Relaxed structures from a DFT study of cyclo[C(O)CH2CHCHCHCHCH2CH] adsorbed on Cu(111)

They can include metastable forms and reference structures, such as a clean host or a free molecule. Learned potentials proposed many of the starting structures, and made any amorphous part.

A slab (C8Cu64H9O), relaxed in rev-vdW-DF2 with the first 32 atoms held:
82
Lattice="10.2041 0 0 -5.102 8.837 0 0 0 22.5" pbc="T T F"
Cu 1.276 0.736 6
Cu 3.826 0.736 6
Cu 6.378 0.736 6
Cu 8.929 0.736 6
Cu 0 2.946 6
Cu 2.551 2.946 6
Cu 5.102 2.946 6
Cu 7.653 2.946 6
Cu -1.276 5.155 6
Cu 1.275 5.155 6
Cu 3.826 5.155 6
Cu 6.378 5.155 6
Cu -2.551 7.364 6
Cu 0 7.364 6
Cu 2.551 7.364 6
Cu 5.102 7.364 6
Cu 0 0 8.083
Cu 2.551 0 8.083
Cu 5.102 0 8.083
Cu 7.653 0 8.083
Cu -1.276 2.209 8.083
Cu 1.275 2.209 8.083
Cu 3.826 2.209 8.083
Cu 6.378 2.209 8.083
Cu -2.551 4.418 8.083
Cu 0 4.418 8.083
Cu 2.551 4.418 8.083
Cu 5.102 4.418 8.083
Cu -3.827 6.628 8.083
Cu -1.276 6.628 8.083
Cu 1.276 6.628 8.083
Cu 3.826 6.628 8.083
Cu -0.043 1.488 10.125
Cu 2.517 1.474 10.126
Cu 5.069 1.477 10.121
Cu 7.614 1.494 10.127
Cu 1.244 3.69 10.129
Cu 3.801 3.698 10.12
Cu 2.531 5.913 10.121
Cu -1.311 3.718 10.157
Cu 6.341 3.729 10.164
Cu -2.594 5.916 10.243
Cu -0.037 5.908 10.155
Cu 5.1 5.931 10.221
Cu -3.867 8.102 10.185
Cu -1.311 8.093 10.166
Cu 1.221 8.11 10.152
Cu 3.816 8.113 10.161
Cu 5.042 2.914 12.149
Cu 1.294 5.129 12.15
Cu 3.773 5.138 12.143
Cu 2.498 7.382 12.149
Cu 1.201 0.811 12.16
Cu 3.786 0.771 12.161
Cu 6.339 0.762 12.193
Cu 8.86 0.798 12.188
Cu 2.514 2.947 12.193
Cu -0.03 2.958 12.196
Cu 7.614 2.952 12.197
Cu -1.276 5.12 12.238
Cu 0.018 7.387 12.246
Cu -2.655 7.457 12.258
Cu 6.336 5.125 12.388
Cu 5.006 7.455 12.384
O -0.665 6.335 13.922
H -1.529 8.766 14.199
H 4.468 4.673 14.346
C 5.263 5.431 14.416
C -2.308 7.999 14.353
C -1.801 6.703 14.467
H 3.629 6.775 14.517
C 4.727 6.779 14.499
C 6.545 4.912 14.604
H 6.588 3.822 14.686
C 5.283 8.045 14.654
H 4.528 8.826 14.801
H 1.57 0.755 15.006
C -3.539 8.492 15.077
C -2.509 5.633 15.268
H -1.739 4.892 15.525
H -2.877 6.08 16.21
H -3.451 8.269 16.163

A slab (C8Cu64H9O), relaxed in rev-vdW-DF2 with the first 32 atoms held:
82
Lattice="10.2041 0 0 -5.102 8.837 0 0 0 22.5" pbc="T T F"
Cu 1.276 0.736 6
Cu 3.826 0.736 6
Cu 6.378 0.736 6
Cu 8.929 0.736 6
Cu 0 2.946 6
Cu 2.551 2.946 6
Cu 5.102 2.946 6
Cu 7.653 2.946 6
Cu -1.276 5.155 6
Cu 1.275 5.155 6
Cu 3.826 5.155 6
Cu 6.378 5.155 6
Cu -2.551 7.364 6
Cu 0 7.364 6
Cu 2.551 7.364 6
Cu 5.102 7.364 6
Cu 0 0 8.083
Cu 2.551 0 8.083
Cu 5.102 0 8.083
Cu 7.653 0 8.083
Cu -1.276 2.209 8.083
Cu 1.275 2.209 8.083
Cu 3.826 2.209 8.083
Cu 6.378 2.209 8.083
Cu -2.551 4.418 8.083
Cu 0 4.418 8.083
Cu 2.551 4.418 8.083
Cu 5.102 4.418 8.083
Cu -3.827 6.628 8.083
Cu -1.276 6.628 8.083
Cu 1.276 6.628 8.083
Cu 3.826 6.628 8.083
Cu -0.04 1.49 10.13
Cu 2.517 1.488 10.132
Cu 5.08 1.503 10.144
Cu 7.617 1.506 10.139
Cu 1.24 3.691 10.128
Cu 2.526 5.906 10.121
Cu 5.091 5.909 10.136
Cu 1.237 8.11 10.111
Cu 3.794 8.121 10.122
Cu -1.329 3.723 10.2
Cu 3.818 3.69 10.165
Cu 6.345 3.72 10.196
Cu -0.053 5.884 10.152
Cu -3.834 8.109 10.173
Cu -1.331 8.1 10.161
Cu -2.57 5.918 10.28
Cu 3.778 0.773 12.146
Cu 1.282 5.156 12.149
Cu -0.023 7.378 12.132
Cu 6.338 0.693 12.15
Cu 1.211 0.803 12.191
Cu 8.88 0.751 12.195
Cu 7.624 2.925 12.226
Cu -0.036 2.954 12.198
Cu 2.497 2.962 12.205
Cu 3.764 5.183 12.164
Cu 2.508 7.378 12.184
Cu 5.021 7.434 12.162
Cu 5.023 2.92 12.261
Cu 6.286 5.255 12.264
Cu -1.274 5.144 12.397
Cu -2.643 7.471 12.396
O 6.234 2.981 13.966
H 4.604 4.969 14.218
C 5.664 5.257 14.341
C -1.005 6.247 14.427
H 0.05 6.55 14.36
C 6.517 4.153 14.473
C -1.898 7.388 14.493
H -1.344 8.336 14.503
C -1.203 4.876 14.608
C -3.274 7.543 14.641
H -0.279 4.295 14.694
H -3.575 8.588 14.785
H 4.903 7.105 15.031
C 5.862 6.564 15.078
C -2.399 4.226 15.266
H 8.066 3.187 15.507
H -2.601 4.755 16.217
H 6.034 6.362 16.158

A slab (C8Cu64H9O), relaxed in rev-vdW-DF2 with the first 32 atoms held:
82
Lattice="10.2041 0 0 -5.102 8.837 0 0 0 22.5" pbc="T T F"
Cu 1.276 0.736 6
Cu 3.826 0.736 6
Cu 6.378 0.736 6
Cu 8.929 0.736 6
Cu 0 2.946 6
Cu 2.551 2.946 6
Cu 5.102 2.946 6
Cu 7.653 2.946 6
Cu -1.276 5.155 6
Cu 1.275 5.155 6
Cu 3.826 5.155 6
Cu 6.378 5.155 6
Cu -2.551 7.364 6
Cu 0 7.364 6
Cu 2.551 7.364 6
Cu 5.102 7.364 6
Cu 0 0 8.083
Cu 2.551 0 8.083
Cu 5.102 0 8.083
Cu 7.653 0 8.083
Cu -1.276 2.209 8.083
Cu 1.275 2.209 8.083
Cu 3.826 2.209 8.083
Cu 6.378 2.209 8.083
Cu -2.551 4.418 8.083
Cu 0 4.418 8.083
Cu 2.551 4.418 8.083
Cu 5.102 4.418 8.083
Cu -3.827 6.628 8.083
Cu -1.276 6.628 8.083
Cu 1.276 6.628 8.083
Cu 3.826 6.628 8.083
Cu -0.023 1.491 10.149
Cu 7.617 1.491 10.121
Cu 1.244 3.711 10.127
Cu 3.798 3.705 10.121
Cu 6.343 3.713 10.145
Cu 2.529 5.925 10.128
Cu 1.241 8.112 10.133
Cu 2.525 1.486 10.161
Cu 5.054 1.467 10.156
Cu -1.315 3.732 10.161
Cu -2.595 5.885 10.223
Cu -0.051 5.905 10.158
Cu 5.096 5.909 10.186
Cu -3.861 8.134 10.151
Cu -1.329 8.108 10.176
Cu 3.811 8.114 10.153
Cu 5.021 2.933 12.144
Cu 7.613 2.942 12.148
Cu 6.348 0.755 12.193
Cu 8.879 0.778 12.185
Cu 1.21 0.867 12.219
Cu -0.035 3.006 12.163
Cu 2.512 3.04 12.165
Cu 1.274 5.202 12.177
Cu 3.77 5.19 12.194
Cu -2.659 7.345 12.191
Cu -0.01 7.395 12.185
Cu 2.518 7.404 12.206
Cu 5.064 7.387 12.238
Cu 3.811 0.765 12.26
Cu 6.273 5.09 12.354
Cu -1.261 5.228 12.354
O 2.532 0.47 13.896
H 5.371 8.258 14.195
H 7.278 3.245 14.332
C -4.03 7.513 14.347
C 7.301 4.345 14.416
C -2.755 8.084 14.366
C -1.55 4.854 14.513
H -0.811 4.044 14.553
C 6.049 4.935 14.57
C -0.993 6.123 14.649
H 5.221 4.224 14.661
H 0.094 6.1 14.782
C -1.579 7.45 15.087
H -0.773 8.198 15.055
C 5.783 6.3 15.156
H 4.701 6.37 15.341
H 6.274 6.349 16.151
H -1.867 7.342 16.154

A slab (C8Cu64H9O), relaxed in rev-vdW-DF2 with the first 32 atoms held:
82
Lattice="10.2041 0 0 -5.102 8.837 0 0 0 22.5" pbc="T T F"
Cu 1.276 0.736 6
Cu 3.826 0.736 6
Cu 6.378 0.736 6
Cu 8.929 0.736 6
Cu 0 2.946 6
Cu 2.551 2.946 6
Cu 5.102 2.946 6
Cu 7.653 2.946 6
Cu -1.276 5.155 6
Cu 1.275 5.155 6
Cu 3.826 5.155 6
Cu 6.378 5.155 6
Cu -2.551 7.364 6
Cu 0 7.364 6
Cu 2.551 7.364 6
Cu 5.102 7.364 6
Cu 0 0 8.083
Cu 2.551 0 8.083
Cu 5.102 0 8.083
Cu 7.653 0 8.083
Cu -1.276 2.209 8.083
Cu 1.275 2.209 8.083
Cu 3.826 2.209 8.083
Cu 6.378 2.209 8.083
Cu -2.551 4.418 8.083
Cu 0 4.418 8.083
Cu 2.551 4.418 8.083
Cu 5.102 4.418 8.083
Cu -3.827 6.628 8.083
Cu -1.276 6.628 8.083
Cu 1.276 6.628 8.083
Cu 3.826 6.628 8.083
Cu -0.022 1.493 10.122
Cu 5.069 1.481 10.125
Cu 7.619 1.489 10.13
Cu -1.297 3.707 10.123
Cu 6.339 3.704 10.124
Cu -2.592 5.915 10.122
Cu -1.303 8.109 10.124
Cu 2.527 1.512 10.158
Cu 1.28 3.714 10.229
Cu 3.778 3.7 10.182
Cu -0.002 5.89 10.167
Cu 2.521 5.898 10.242
Cu 5.049 5.919 10.164
Cu -3.875 8.105 10.153
Cu 1.259 8.105 10.156
Cu 3.794 8.11 10.158
Cu 1.23 0.756 12.148
Cu -0.078 2.973 12.148
Cu 3.808 0.717 12.184
Cu 6.341 0.771 12.199
Cu 8.88 0.828 12.155
Cu 5.095 2.916 12.157
Cu 7.604 2.978 12.195
Cu -1.365 5.19 12.154
Cu 6.355 5.173 12.159
Cu -2.581 7.391 12.192
Cu -0.045 7.399 12.199
Cu 2.488 7.445 12.232
Cu 5.095 7.44 12.246
Cu 3.821 5.09 12.256
Cu 2.55 2.889 12.385
Cu 1.194 5.202 12.401
O 3.895 7.375 13.95
H 5.539 5.397 14.191
C 4.482 5.104 14.33
H -0.101 3.797 14.37
C 0.952 4.107 14.437
H 1.302 2.019 14.514
C 1.853 2.969 14.504
C 3.625 6.203 14.466
C 1.143 5.477 14.621
C 3.226 2.817 14.656
H 0.218 6.055 14.709
H 3.53 1.774 14.795
H 5.258 3.26 15.012
C 4.299 3.799 15.073
C 2.343 6.128 15.269
H 2.082 7.167 15.513
H 4.145 4.003 16.155
H 2.553 5.598 16.217
